Relaxed structures: V(110) on SrF2(111) (fluorite structure)

The metal film is strained to fit the substrate, and the learned potential PET-MAD placed it. DFT then relaxed the substrate's upper half and the film's two nearest planes, with the rest of the film rigid.

The substrate's slab alone (24 F and 12 Sr atoms), relaxed in r2SCAN+rVV10:
36
Lattice="6.1129 3.5293 0 -4.0753 7.0586 0 0 0 28.0134" pbc="T T F"
F 0.007 2.352 5.5
F -2.031 5.881 5.5
F 2.044 5.881 5.5
F 0.007 9.411 5.5
Sr 0.004 4.706 6.324
Sr 4.08 4.706 6.324
Sr -2.033 8.235 6.324
Sr 2.042 8.235 6.324
F -2.032 3.53 7.173
F 2.043 3.53 7.173
F -4.07 7.059 7.173
F 0.005 7.059 7.173
F 0.002 4.705 8.812
F 4.077 4.705 8.812
F -2.036 8.234 8.812
F 2.039 8.234 8.812
Sr 0 0 9.662
Sr -2.038 3.529 9.662
Sr 2.038 3.529 9.662
Sr 0 7.059 9.662
F 0.001 2.353 10.514
F 4.076 2.353 10.514
F -2.036 5.882 10.514
F 2.039 5.882 10.514
F -2.036 3.526 12.153
F 2.039 3.525 12.153
F -4.074 7.055 12.153
F 0.002 7.055 12.153
Sr -0.001 2.35 13.002
Sr -2.038 5.88 13.002
Sr 2.037 5.88 13.002
Sr -0.001 9.409 13.002
F 0 4.703 13.824
F 4.075 4.703 13.824
F -2.037 8.232 13.824
F 2.038 8.232 13.824

The strained film alone (36 V atoms), relaxed in r2SCAN+rVV10:
36
Lattice="6.1129 3.5293 0 -4.0753 7.0586 0 0 0 28.0134" pbc="T T F"
V 3.853 2.451 16.205
V 0.909 2.843 16.205
V 5.437 4.411 16.205
V 2.494 4.804 16.205
V -0.449 5.196 16.205
V 4.079 6.764 16.205
V 1.136 7.156 16.205
V -1.808 7.549 16.205
V 2.721 9.117 16.205
V 0.797 0.686 18.158
V 2.382 2.646 18.158
V -0.561 3.038 18.158
V 3.967 4.607 18.158
V 1.024 4.999 18.158
V -1.92 5.391 18.158
V 2.608 6.96 18.158
V -0.335 7.352 18.158
V 1.25 9.313 18.158
V 3.855 2.45 20.235
V 0.912 2.843 20.235
V 5.44 4.411 20.235
V 2.497 4.803 20.235
V -0.446 5.196 20.235
V 4.082 6.764 20.235
V 1.139 7.156 20.235
V -1.805 7.548 20.235
V 2.723 9.117 20.235
V 0.799 0.686 22.339
V 2.384 2.647 22.339
V -0.56 3.039 22.339
V 3.969 4.607 22.339
V 1.025 5 22.339
V -1.918 5.392 22.339
V 2.61 6.96 22.339
V -0.333 7.352 22.339
V 1.252 9.313 22.339
